Relaxed structures: SrSn0.75Ti0.25O3/Ca0.5Pb0.5Zr0.5Hf0.5O3 on SrSn0.75Ti0.25O3(001)

Each layer is strained to the substrate's lattice, and an alloy is one ordered cell. In a superlattice, the layers' middles were held while the interfaces relaxed.

Bulk Ca0.5Pb0.5Zr0.5Hf0.5O3, strained in its (001) plane, started from a⁻a⁻c⁺ tilts (Ca0.5Pb0.5Zr0.5Hf0.5O3), relaxed in r2SCAN:
{"group": "P-1", "cell": {"a": 5.673, "b": 5.673, "c": 8.206, "alpha": 90.02, "beta": 90.06, "gamma": 90.0}, "sites": [["Ca", "2i", 0.0371, 0.4943, 0.7505], ["Hf", "1b", 0, 0, 0.5], ["Hf", "1e", 0.5, 0.5, 0], ["O", "2i", 0.0001, 0.0921, 0.2512], ["O", "2i", 0.1964, 0.6975, 0.4511], ["O", "2i", 0.1978, 0.695, 0.0484], ["O", "2i", 0.2926, 0.2057, 0.5393], ["O", "2i", 0.2937, 0.2077, 0.9606], ["O", "2i", 0.4583, 0.5718, 0.7511], ["Pb", "2i", 0.4764, 0.9937, 0.2501], ["Zr", "1a", 0, 0, 0], ["Zr", "1h", 0.5, 0.5, 0.5]]}

Bulk Ca0.5Pb0.5Zr0.5Hf0.5O3, strained in its (001) plane, started from a⁻a⁻c⁻ tilts (Ca0.5Pb0.5Zr0.5Hf0.5O3), relaxed in r2SCAN:
{"group": "P-1", "cell": {"a": 5.673, "b": 5.673, "c": 8.259, "alpha": 90.02, "beta": 90.03, "gamma": 90.0}, "sites": [["Ca", "2i", 0.4912, 0.0092, 0.7345], ["Hf", "1b", 0, 0, 0.5], ["Hf", "1e", 0.5, 0.5, 0], ["O", "2i", 0.061, 0.0428, 0.7498], ["O", "2i", 0.192, 0.6903, 0.0001], ["O", "2i", 0.2108, 0.2876, 0.4554], ["O", "2i", 0.3075, 0.8092, 0.4997], ["O", "2i", 0.3098, 0.1922, 0.0518], ["O", "2i", 0.4577, 0.438, 0.7521], ["Pb", "2i", 0.0065, 0.4931, 0.7577], ["Zr", "1a", 0, 0, 0], ["Zr", "1h", 0.5, 0.5, 0.5]]}

A superlattice of the two layers (5 Ca, 5 Hf, 72 O, 6 Pb, 10 Sn, 13 Sr, 3 Ti and 6 Zr atoms), relaxed in r2SCAN:
120
Lattice="5.673 0 0 0 5.673 0 0.0094 -0.1428 48.6598" pbc="T T T"
Zr 0.013 0.011 0.044
Sn 2.815 2.827 -0.002
O 3.925 1.134 0.343
O 4.454 4.017 0.251
Pb 5.643 2.737 2.023
O 2.447 3.054 2.041
Ca 2.846 5.456 2.037
O 0.497 0.003 2.081
O 3.935 1.091 3.708
O 4.516 3.995 3.799
Hf 5.658 0.002 4.119
Zr 2.837 2.828 4.1
O 1.152 1.663 4.419
O 1.712 4.555 4.491
Pb 0.033 2.964 6.149
O 5.144 -0.002 6.15
Ca 2.797 0.202 6.155
O 3.235 2.591 6.16
O 1.727 4.543 7.809
O 1.175 1.658 7.882
Zr 5.67 -0.008 8.206
Hf 2.833 2.828 8.206
O 4.491 3.998 8.529
O 3.939 1.114 8.603
O 2.425 3.063 10.248
O 0.518 -0.01 10.267
Pb 5.633 2.693 10.258
Ca 2.864 5.452 10.253
O 3.952 1.102 11.907
O 4.501 4.001 11.986
Hf 5.668 -0.012 12.309
Zr 2.831 2.824 12.309
O 1.161 1.647 12.631
O 1.711 4.546 12.71
O 5.144 -0.015 14.35
Ca 2.798 0.196 14.364
O 3.238 2.585 14.369
Pb 0.03 2.956 14.359
O 1.723 4.534 16.017
O 1.169 1.652 16.077
Zr 5.661 -0.012 16.397
Hf 2.834 2.817 16.402
O 4.492 3.986 16.725
O 3.928 1.097 16.8
O 2.436 3.035 18.439
O 0.505 0.001 18.451
Pb 5.643 2.701 18.464
Ca 2.85 5.437 18.461
O 3.944 1.082 20.149
O 4.499 3.999 20.203
Hf 0.012 -0.02 20.474
Zr 2.827 2.814 20.492
O 1.15 1.656 20.8
O 1.702 4.527 20.76
O 5.324 -0.043 22.556
Sr 2.8 0.121 22.588
O 3.178 2.737 22.582
Pb 0.022 2.914 22.609
O 1.209 1.601 24.357
O 1.647 4.457 24.379
Sn 5.656 -0.029 24.588
Sn 2.845 2.815 24.627
O 4.039 1.181 24.886
O 4.452 4.033 24.92
O 0.347 0.026 26.606
Sr 5.66 2.699 26.673
O 2.523 2.826 26.67
Sr 2.854 5.535 26.67
O 4.151 1.334 28.395
O 4.29 4.104 28.385
Sn 5.672 -0.049 28.6
Ti 2.832 2.789 28.611
O 1.378 1.471 28.833
O 1.518 4.244 28.823
O 3.132 2.747 30.55
Sr 2.814 0.046 30.556
Sr 5.677 2.874 30.552
O 5.331 5.556 30.596
O 1.185 1.581 32.352
O 1.648 4.417 32.369
Sn 5.671 -0.069 32.602
Sn 2.834 2.768 32.602
O 4.02 1.119 32.835
O 4.484 3.954 32.852
O 0.334 -0.022 34.616
Sr 5.664 2.663 34.663
O 2.542 2.79 34.665
Sr 2.858 5.491 34.66
O 4.151 1.291 36.404
O 4.296 4.063 36.397
Sn 5.674 -0.087 36.616
Ti 2.837 2.749 36.616
O 1.379 1.435 36.836
O 1.523 4.208 36.829
Sr 2.817 0.008 38.573
O 3.132 2.708 38.567
Sr 0.01 2.835 38.57
O 5.34 5.52 38.617
O 1.191 1.544 40.382
O 1.652 4.379 40.39
Sn 5.676 -0.106 40.629
Sn 2.84 2.732 40.629
O 4.028 1.084 40.865
O 4.488 3.919 40.875
O 0.344 -0.068 42.642
Sr 5.672 2.628 42.681
O 2.543 2.767 42.689
Sr 2.862 5.449 42.682
O 4.154 1.256 44.398
O 4.305 4.024 44.422
Sn 5.677 -0.118 44.642
Ti 2.852 2.709 44.638
O 1.385 1.406 44.853
O 1.535 4.177 44.868
Sr 2.824 -0.025 46.583
O 3.174 2.636 46.59
Sr 0.027 2.819 46.558
O 5.339 5.518 46.639
O 1.186 1.526 48.359
O 1.657 4.334 48.368
